Relaxed structures: RuBi2O6

In RuBi2O6, one Bi atom in 8 (8-fold site) was replaced by S, Ge or Se. All runs used one cell of 36 atoms, in which the atoms and the lattice relaxed.

RuBi2O6 (C2/m), relaxed in r2SCAN+rVV10:
{"group": "C2/m", "cell": {"a": 15.731, "b": 3.783, "c": 8.004, "beta": 102.04}, "sites": [["Bi", "4i", 0.1609, 0, 0.0689], ["Bi", "4i", 0.177, 0, 0.6077], ["O", "4i", 0.0043, 0, 0.7041], ["O", "4i", 0.0761, 0.5, 0.1645], ["O", "4i", 0.0783, 0.5, 0.5124], ["O", "4i", 0.1126, 0.5, 0.8332], ["O", "4i", 0.2305, 0, 0.3633], ["O", "4i", 0.2448, 0.5, 0.1174], ["Ru", "4i", 0.0026, 0.5, 0.7058]]}

S substituting for Bi (8-fold site) in RuBi2O6 (C2/m), 1 in 8, relaxed in r2SCAN:
36
Lattice="-0.0592 7.5057 -0.0505 1.669 0.0409 -8.109 -8.0718 -1.8128 0.0214" pbc="T T T"
S -3.248 5.582 -7.936
Bi -4.119 2.021 -7.309
O -2.711 -0.597 -7.221
O -2.648 4.387 -7.188
O -0.05 6.066 -6.928
O -0.259 1.457 -6.718
O -5.436 0.257 -6.609
O -5.317 3.656 -6.439
O 0.774 3.767 -5.829
Ru 1.127 1.921 -5.692
Ru 1.114 5.611 -5.709
O -6.484 5.718 -5.362
O -3.197 1.953 -5.349
Bi -2.01 -0.004 -4.834
Bi -1.886 3.834 -4.756
O -3.26 5.596 -4.776
O -0.428 5.793 -4.321
O -0.401 1.754 -4.179
O -6.074 0.289 -3.913
O -6.127 3.655 -3.853
Bi -5.056 5.726 -3.61
O -3.117 0.269 -2.926
O -3.009 3.559 -2.91
Bi -4.588 1.927 -2.81
Ru 0.457 1.914 -2.478
O -0.25 3.784 -2.549
O -7.297 5.731 -2.466
Ru 0.412 5.676 -2.507
O -1.235 5.897 -1.722
O -6.208 0.579 -1.46
O -0.998 1.736 -1.353
O -6.412 3.408 -1.331
O -4.016 5.561 -1.111
Bi -2.096 3.761 -1.003
O -3.755 1.985 -0.756
Bi -2.425 0.111 -0.668

S substituting for Bi (8-fold site) in RuBi2O6 (C2/m), 1 in 8, relaxed in PBEsol:
36
Lattice="-0.07 7.4362 -0.0408 1.6393 0.0277 -8.0656 -8.0404 -1.7844 -0.0047" pbc="T T T"
S -3.276 5.509 -7.892
Bi -4.142 2.006 -7.327
O -2.692 -0.579 -7.219
O -2.606 4.323 -7.177
O -0.072 5.999 -6.945
O -0.237 1.449 -6.786
O -5.394 0.277 -6.484
O -5.327 3.661 -6.4
O 0.722 3.736 -5.777
Ru 1.069 5.577 -5.667
Ru 1.066 1.894 -5.635
O -3.179 1.957 -5.333
O -6.505 5.681 -5.339
Bi -2.031 0.014 -4.863
O -3.262 5.513 -4.824
Bi -1.869 3.763 -4.716
O -0.433 5.78 -4.302
O -0.428 1.697 -4.194
O -6.085 0.313 -3.857
O -6.115 3.609 -3.827
Bi -4.964 5.699 -3.582
O -3.224 0.182 -2.972
O -3.043 3.55 -2.887
Bi -4.629 1.918 -2.772
O -0.223 3.739 -2.595
Ru -7.55 0.103 -2.482
Ru 0.427 5.623 -2.498
O -7.268 5.692 -2.431
O -1.228 5.809 -1.702
O -6.228 0.629 -1.353
O -1.046 1.715 -1.406
O -6.38 3.376 -1.293
O -4.073 5.507 -1.158
Bi -2.11 3.685 -0.962
Bi -2.401 0.079 -0.659
O -3.77 1.969 -0.721

S substituting for Bi (8-fold site) in RuBi2O6 (C2/m), 1 in 8, relaxed in r2SCAN+rVV10:
36
Lattice="-0.0529 7.4867 -0.0541 1.6464 0.0467 -7.9952 -7.9794 -1.8143 0.0189" pbc="T T T"
S -3.25 5.577 -7.855
Bi -4.075 2.016 -7.31
O -2.732 -0.581 -7.127
O -2.659 4.376 -7.108
O -0.119 6.034 -6.837
O -5.421 0.169 -6.644
O -0.336 1.496 -6.616
O -5.267 3.713 -6.435
O 0.8 3.76 -5.805
Ru 1.108 5.604 -5.653
Ru 1.122 1.91 -5.646
O -3.193 1.943 -5.293
O -6.457 5.705 -5.274
Bi -1.962 0.007 -4.785
Bi -1.869 3.803 -4.726
O -3.231 5.582 -4.734
O -0.431 5.745 -4.242
O -0.427 1.782 -4.095
O -5.993 0.299 -3.887
O -6.031 3.641 -3.822
Bi -4.965 5.73 -3.527
O -3.076 0.255 -2.88
Bi -4.534 1.931 -2.793
O -2.943 3.552 -2.846
Ru 0.432 5.663 -2.459
Ru 0.461 1.908 -2.414
O -0.188 3.775 -2.422
O -7.217 5.709 -2.425
O -1.197 5.872 -1.635
O -6.041 0.499 -1.436
O -0.958 1.737 -1.262
O -6.236 3.433 -1.305
O -3.949 5.551 -1.114
Bi -2.059 3.776 -0.921
O -3.75 1.982 -0.696
Bi -2.397 0.107 -0.612

Ge substituting for Bi (8-fold site) in RuBi2O6 (C2/m), 1 in 8, relaxed in r2SCAN:
36
Lattice="-0.0383 7.4786 0.0186 1.4075 -0.0268 -7.932 -8.0805 -1.83 -0.262" pbc="T T T"
O 0.123 1.847 -7.512
O -0.047 5.553 -7.104
Bi -3.886 1.819 -6.974
O -5.114 -0.313 -6.839
O -5.166 4.167 -6.75
Ge -4.167 5.701 -6.766
O -2.357 0.312 -6.607
O -2.299 3.393 -6.613
O -6.764 1.848 -6.201
Ru -6.917 3.83 -6.055
Ru -6.959 0.037 -5.974
O 0.966 0.046 -5.666
O -3.404 5.618 -5.161
O -3.511 1.832 -4.693
O -0.483 1.956 -4.643
O -0.522 5.516 -4.598
Bi -2.125 3.779 -4.476
Bi -2.119 -0.013 -4.434
O -6.282 3.646 -4.257
O -6.223 0.145 -4.224
O -7.616 5.634 -3.072
Bi -4.85 1.861 -2.901
O -3.708 -0.149 -2.672
Ru 0.281 1.857 -2.705
O 0.04 3.715 -2.657
O -3.723 3.919 -2.658
Ru 0.256 5.578 -2.707
Bi -5.1 5.606 -2.4
O -1.468 1.643 -2.277
O -1.398 5.804 -2.151
O -6.528 0.111 -1.72
O -6.524 3.663 -1.738
O -3.829 1.864 -0.852
Bi -2.421 0.169 -0.428
Bi -2.4 3.581 -0.396
O -4.56 5.62 -0.279

Ge substituting for Bi (8-fold site) in RuBi2O6 (C2/m), 1 in 8, relaxed in PBEsol:
36
Lattice="-0.0162 7.4639 0.0076 1.3841 -0.0113 -7.8268 -7.9902 -1.8495 -0.2627" pbc="T T T"
O 0.055 1.89 -7.293
O -0.071 5.526 -7.075
Bi -3.876 1.857 -6.903
O -5.104 -0.344 -6.795
O -5.109 4.134 -6.733
Ge -4.059 5.655 -6.717
O -2.354 3.446 -6.553
O -2.395 0.258 -6.548
O -6.633 1.868 -6.096
Ru -6.859 0.001 -5.968
Ru -6.849 3.778 -5.992
O 0.896 0.014 -5.629
O -3.399 5.616 -5.05
O -3.447 1.836 -4.622
O -0.469 1.966 -4.557
O -0.487 5.498 -4.531
Bi -2.05 -0.008 -4.406
Bi -2.092 3.749 -4.41
O -6.103 0.046 -4.188
O -6.138 3.703 -4.189
Bi -4.855 1.857 -2.876
O 0.369 -0.006 -2.735
Ru 0.307 1.867 -2.669
Ru 0.286 5.578 -2.652
O -3.608 -0.133 -2.609
O 0.227 3.721 -2.623
O -3.647 3.868 -2.613
Bi -5.037 5.602 -2.509
O -1.427 1.789 -2.079
O -1.397 5.67 -2.049
O -6.39 0.036 -1.672
O -6.391 3.706 -1.677
O -3.835 1.855 -0.841
Bi -2.422 0.106 -0.505
Bi -2.411 3.628 -0.506
O -4.418 5.606 -0.347

Ge substituting for Bi (8-fold site) in RuBi2O6 (C2/m), 1 in 8, relaxed in r2SCAN+rVV10:
36
Lattice="-0.0269 7.4811 0.0143 1.41 -0.0203 -7.8125 -7.9983 -1.8426 -0.2394" pbc="T T T"
O 0.138 1.884 -7.375
O -0.051 5.53 -7.004
Bi -3.855 1.832 -6.898
O -5.059 -0.342 -6.749
O -5.085 4.158 -6.661
Ge -4.072 5.685 -6.681
O -2.333 0.301 -6.523
O -2.3 3.409 -6.528
O -6.626 1.853 -6.054
Ru -6.855 0.019 -5.893
Ru -6.822 3.809 -5.95
O 0.933 0.034 -5.601
O -3.356 5.626 -5.051
O -3.465 1.83 -4.622
O -0.454 1.97 -4.565
O -0.489 5.507 -4.513
Bi -2.053 -0.006 -4.372
Bi -2.085 3.763 -4.395
O -6.104 0.066 -4.124
O -6.162 3.7 -4.145
Bi -4.831 1.86 -2.875
O 0.398 -0.012 -2.726
O -3.634 -0.141 -2.607
Ru 0.289 1.864 -2.641
O 0.155 3.723 -2.592
O -3.674 3.895 -2.614
Ru 0.261 5.586 -2.626
Bi -5.03 5.616 -2.446
O -1.482 1.743 -2.209
O -1.42 5.718 -2.082
O -6.441 0.062 -1.624
O -6.435 3.7 -1.637
O -3.804 1.861 -0.847
Bi -2.39 0.159 -0.463
Bi -2.395 3.609 -0.451
O -4.457 5.617 -0.305

Ge substituting for Bi (8-fold site) in RuBi2O6 (C2/m), 1 in 8, relaxed in HSE06:
36
Lattice="-0.063 7.4027 0.0284 1.3754 -0.0411 -8.1659 -8.087 -1.7851 -0.307" pbc="T T T"
O 0.046 1.708 -7.712
O -0.116 5.591 -7.285
Bi -3.909 1.821 -7.089
O -5.173 -0.243 -7.032
O -5.256 4.141 -6.937
Ge -4.296 5.676 -6.914
O -2.393 0.322 -6.777
O -2.241 3.352 -6.753
O -6.965 1.809 -6.571
Ru -7.013 3.834 -6.27
Ru -7.059 0.063 -6.168
O -7.1 -1.705 -6.089
O -3.47 5.572 -5.364
O -3.594 1.772 -4.845
O -0.566 1.909 -4.784
O -0.618 5.461 -4.765
Bi -2.248 -0.058 -4.591
Bi -2.091 3.755 -4.626
O -6.347 0.361 -4.457
O -6.41 3.473 -4.494
O -7.194 5.598 -3.39
Ru 0.335 1.804 -2.861
Bi -4.839 1.884 -2.935
Ru 0.305 5.51 -2.877
O -3.856 -0.248 -2.808
O -0.149 3.668 -2.813
O -3.853 4.033 -2.718
O -1.25 1.325 -2.36
Bi -5.215 5.55 -2.258
O -1.196 6.034 -2.283
O -6.5 0.15 -1.908
O -6.516 3.59 -1.911
O -3.791 1.874 -0.875
Bi -2.5 0.107 -0.334
Bi -2.343 3.493 -0.262
O -4.65 5.606 -0.195

Se substituting for Bi (8-fold site) in RuBi2O6 (C2/m), 1 in 8, relaxed in r2SCAN:
36
Lattice="-0.0578 7.5178 -0.0429 1.6567 0.0329 -8.0742 -8.0319 -1.8173 0.0152" pbc="T T T"
Se -3.414 5.604 -7.869
Bi -4.054 2.023 -7.331
O -2.699 -0.451 -7.136
O -2.658 4.25 -7.134
O -0.114 6.049 -6.863
O -0.292 1.469 -6.676
O -5.433 0.208 -6.646
O -5.311 3.683 -6.461
O 0.792 3.764 -5.82
Ru 1.126 1.914 -5.681
Ru 1.106 5.612 -5.682
O -3.19 1.949 -5.32
O -6.482 5.72 -5.336
Bi -1.973 0.008 -4.825
Bi -1.895 3.83 -4.791
O -3.265 5.612 -4.819
O -0.432 5.766 -4.276
O -0.401 1.791 -4.142
O -6.027 0.283 -3.915
O -6.095 3.651 -3.847
Bi -5.007 5.746 -3.584
O -3.125 0.242 -2.92
O -2.974 3.565 -2.901
Bi -4.562 1.923 -2.817
O -7.267 5.734 -2.458
Ru 0.428 5.682 -2.478
Ru 0.467 1.91 -2.447
O -0.174 3.786 -2.431
O -1.211 5.888 -1.683
O -6.106 0.493 -1.452
O -0.981 1.733 -1.325
O -6.297 3.491 -1.304
O -4.009 5.609 -1.156
Bi -2.074 3.763 -0.987
O -3.742 1.967 -0.747
Bi -2.442 0.086 -0.648

Se substituting for Bi (8-fold site) in RuBi2O6 (C2/m), 1 in 8, relaxed in PBEsol:
36
Lattice="-0.0649 7.4506 -0.0371 1.6262 0.0249 -8.0091 -8.0069 -1.7934 -0.0119" pbc="T T T"
Se -3.448 5.526 -7.772
Bi -4.083 1.978 -7.319
O -2.687 -0.415 -7.115
O -2.586 4.188 -7.107
O -0.134 5.984 -6.866
O -0.296 1.466 -6.713
O -5.403 0.229 -6.519
O -5.316 3.661 -6.411
O 0.732 3.732 -5.75
Ru 1.06 1.886 -5.607
Ru 1.065 5.578 -5.626
O -6.51 5.675 -5.316
O -3.214 1.946 -5.232
O -3.27 5.541 -4.895
Bi -1.981 0.016 -4.848
Bi -1.873 3.774 -4.751
O -0.439 5.754 -4.249
O -0.418 1.739 -4.144
O -6.034 0.296 -3.854
O -6.088 3.602 -3.807
Bi -4.904 5.715 -3.544
O -3.214 0.133 -2.96
O -3.023 3.604 -2.883
Bi -4.562 1.917 -2.84
O -0.158 3.749 -2.474
Ru -7.563 3.839 -2.461
Ru -7.504 0.097 -2.448
O -7.227 5.696 -2.419
O -1.208 5.816 -1.668
O -1.031 1.712 -1.385
O -6.135 0.561 -1.345
O -6.292 3.467 -1.231
O -4.082 5.563 -1.19
Bi -2.104 3.687 -0.941
O -3.733 1.96 -0.757
Bi -2.425 0.059 -0.639

Se substituting for Bi (8-fold site) in RuBi2O6 (C2/m), 1 in 8, relaxed in r2SCAN+rVV10:
36
Lattice="-0.0545 7.4969 -0.0443 1.6423 0.0355 -7.9714 -7.9451 -1.8151 0.0191" pbc="T T T"
Se -3.41 5.586 -7.787
Bi -4.014 2.016 -7.303
O -2.705 -0.436 -7.056
O -2.64 4.229 -7.062
O -0.176 6.015 -6.777
O -5.418 0.147 -6.667
O -0.363 1.51 -6.584
O -5.263 3.724 -6.448
O 0.807 3.757 -5.786
Ru 1.119 1.904 -5.634
Ru 1.098 5.606 -5.626
O -6.452 5.706 -5.258
O -3.2 1.938 -5.232
Bi -1.924 0.008 -4.787
Bi -1.861 3.804 -4.752
O -3.231 5.594 -4.79
O -0.437 5.725 -4.202
O -0.414 1.811 -4.065
O -5.944 0.29 -3.884
O -6.007 3.638 -3.808
Bi -4.911 5.748 -3.505
O -3.086 0.211 -2.882
Bi -4.486 1.929 -2.83
O -2.913 3.57 -2.843
Ru 0.474 1.907 -2.389
O -7.184 5.715 -2.409
Ru 0.442 5.663 -2.427
O -0.121 3.776 -2.327
O -1.177 5.865 -1.608
O -5.972 0.444 -1.419
O -6.148 3.51 -1.268
O -0.948 1.731 -1.249
O -3.95 5.59 -1.15
Bi -2.062 3.755 -0.894
O -3.707 1.971 -0.717
Bi -2.411 0.08 -0.597
